Relaxed surfaces of NiIr3 (Pm-3m)

Miller indices refer to the conventional cell with roughly a = 3.8 Å. A slab's termination, or an adsorbate's site, needn't be the most stable one. Unless it was free, the lattice is the bulk crystal's, which may come from another functional.

A (111) slab (15 Ir and 5 Ni atoms, net moment 12.9 μB), relaxed in r2SCAN:
20
Lattice="5.3509 0 0 2.6755 4.634 0 0 0 23.058" pbc="T T F"
Ni 0 0 7.216
Ir 4.029 2.326 7.207
Ir 6.673 2.326 7.207
Ir 5.351 4.616 7.207
Ir 1.335 0.771 9.336
Ir 4.016 0.771 9.336
Ir 2.675 3.092 9.336
Ni 5.351 3.089 9.372
Ni 2.675 1.545 11.529
Ir 5.351 1.545 11.529
Ir 4.013 3.862 11.529
Ir 6.689 3.862 11.529
Ni 0 0 13.686
Ir 4.016 2.318 13.722
Ir 6.686 2.318 13.722
Ir 5.351 4.631 13.722
Ni 5.351 3.089 15.842
Ir 1.322 0.763 15.851
Ir 4.029 0.763 15.851
Ir 2.675 3.108 15.851

A (110) slab (24 Ir and 8 Ni atoms, net moment 20 μB), relaxed in r2SCAN:
32
Lattice="5.3509 0 0 0 7.5673 0 0 0 25.0218" pbc="T T F"
Ir 1.293 5.676 7.35
Ir 4.058 5.676 7.35
Ni 0 3.798 8.575
Ir 2.675 3.821 8.563
Ir 2.675 7.53 8.563
Ni 0 7.553 8.575
Ir 1.334 1.892 9.693
Ir 4.017 1.892 9.693
Ir 1.349 5.676 9.926
Ir 4.002 5.676 9.926
Ir 0 0.014 11.191
Ni 2.675 0.011 11.204
Ir 0 3.77 11.191
Ni 2.675 3.773 11.204
Ir 1.354 1.892 12.457
Ir 3.997 1.892 12.457
Ir 1.321 5.676 12.565
Ir 4.03 5.676 12.565
Ni 0 3.794 13.818
Ir 2.675 3.798 13.831
Ni 0 7.557 13.818
Ir 2.675 7.553 13.831
Ir 1.327 1.892 15.096
Ir 4.024 1.892 15.096
Ir 1.341 5.676 15.329
Ir 4.01 5.676 15.329
Ni 2.675 0.015 16.447
Ni 2.675 3.769 16.447
Ir 0 0.038 16.459
Ir 0 3.746 16.459
Ir 1.382 1.892 17.672
Ir 3.969 1.892 17.672

A (221) slab (54 Ir and 18 Ni atoms, net moment 43 μB), relaxed in r2SCAN:
72
Lattice="5.3509 0 0 0 16.0528 0 0 0 25.671" pbc="T T F"
Ir 1.39 1.223 7.284
Ir 3.961 1.223 7.284
Ir 2.675 7.07 7.939
Ir 0 15.138 7.866
Ni 2.675 15.127 7.873
Ni 0 7.046 7.984
Ir 1.372 4.923 8.508
Ir 3.979 4.923 8.508
Ir 1.324 12.963 8.465
Ir 4.027 12.963 8.465
Ir 0 2.741 8.876
Ni 2.675 2.684 9.059
Ni 0 10.728 9.083
Ir 2.675 10.725 9.078
Ir 1.336 8.542 9.584
Ir 4.015 8.542 9.584
Ir 1.326 0.455 9.719
Ir 4.025 0.455 9.719
Ir 0 6.241 10.33
Ni 2.675 6.231 10.349
Ir 2.675 14.273 10.338
Ni 0 14.272 10.366
Ir 1.334 12.035 10.918
Ir 4.017 12.035 10.918
Ir 1.327 3.972 10.98
Ir 4.024 3.972 10.98
Ir 0 9.799 11.549
Ni 0 1.768 11.608
Ir 2.675 1.762 11.576
Ni 2.675 9.813 11.581
Ir 1.339 7.587 12.165
Ir 4.012 7.587 12.165
Ir 1.339 15.597 12.215
Ir 4.012 15.597 12.215
Ni 0 5.351 12.836
Ir 2.675 5.351 12.836
Ir 0 13.377 12.836
Ni 2.675 13.377 12.836
Ir 1.339 3.115 13.506
Ir 4.012 3.115 13.506
Ir 1.339 11.158 13.456
Ir 4.012 11.158 13.456
Ir 0 0.903 14.122
Ni 2.675 0.889 14.09
Ni 0 8.933 14.063
Ir 2.675 8.94 14.095
Ir 1.327 6.73 14.691
Ir 4.024 6.73 14.691
Ir 1.334 14.719 14.753
Ir 4.017 14.719 14.753
Ir 0 4.461 15.341
Ni 2.675 4.471 15.322
Ni 0 12.483 15.305
Ir 2.675 12.481 15.333
Ir 1.326 10.247 15.952
Ir 4.025 10.247 15.952
Ir 1.336 2.16 16.087
Ir 4.015 2.16 16.087
Ni 2.675 8.018 16.612
Ni 0 16.027 16.588
Ir 2.675 16.029 16.593
Ir 0 7.961 16.795
Ir 1.372 5.779 17.163
Ir 3.979 5.779 17.163
Ir 1.324 13.792 17.206
Ir 4.027 13.792 17.206
Ir 2.675 3.632 17.732
Ni 0 3.656 17.687
Ir 0 11.617 17.805
Ni 2.675 11.627 17.798
Ir 1.39 9.479 18.387
Ir 3.961 9.479 18.387

A (211) slab (42 Ir and 14 Ni atoms, net moment 33.5 μB), relaxed in r2SCAN:
56
Lattice="5.3509 0 0 0 13.107 0 0 0 25.1327" pbc="T T F"
Ir 1.317 0.075 7.321
Ir 4.034 0.075 7.321
Ni 0 2.207 8.005
Ir 2.675 2.156 7.995
Ni 0 8.836 8.15
Ir 2.675 8.83 8.056
Ir 1.33 10.945 8.635
Ir 4.021 10.945 8.635
Ir 1.326 4.368 8.746
Ir 4.025 4.368 8.746
Ir 0 6.518 9.399
Ni 2.675 6.553 9.472
Ir 0 13.1 9.528
Ni 2.675 0.001 9.553
Ir 1.335 2.214 10.272
Ir 4.016 2.214 10.272
Ir 1.346 8.701 10.255
Ir 4.004 8.701 10.255
Ni 0 4.366 11.048
Ir 2.675 4.403 10.987
Ni 0 10.928 11.023
Ir 2.675 10.926 11.018
Ir 1.345 0.006 11.806
Ir 4.006 0.006 11.806
Ir 1.332 6.556 11.796
Ir 4.019 6.556 11.796
Ir 0 2.185 12.566
Ni 2.675 2.185 12.566
Ir 0 8.738 12.566
Ni 2.675 8.738 12.566
Ir 1.345 4.363 13.327
Ir 4.006 4.363 13.327
Ir 1.332 10.92 13.337
Ir 4.019 10.92 13.337
Ni 0 0.003 14.084
Ni 0 6.548 14.109
Ir 2.675 6.55 14.115
Ir 2.675 13.073 14.146
Ir 1.335 2.155 14.861
Ir 4.016 2.155 14.861
Ir 1.346 8.775 14.878
Ir 4.004 8.775 14.878
Ir 0 4.376 15.605
Ni 2.675 4.368 15.58
Ni 2.675 10.923 15.66
Ir 0 10.958 15.733
Ir 1.326 0.001 16.387
Ir 4.025 0.001 16.387
Ir 1.33 6.531 16.497
Ir 4.021 6.531 16.497
Ni 0 8.64 16.983
Ni 0 2.162 17.128
Ir 2.675 2.213 17.138
Ir 2.675 8.646 17.077
Ir 1.317 4.294 17.812
Ir 4.034 4.294 17.812
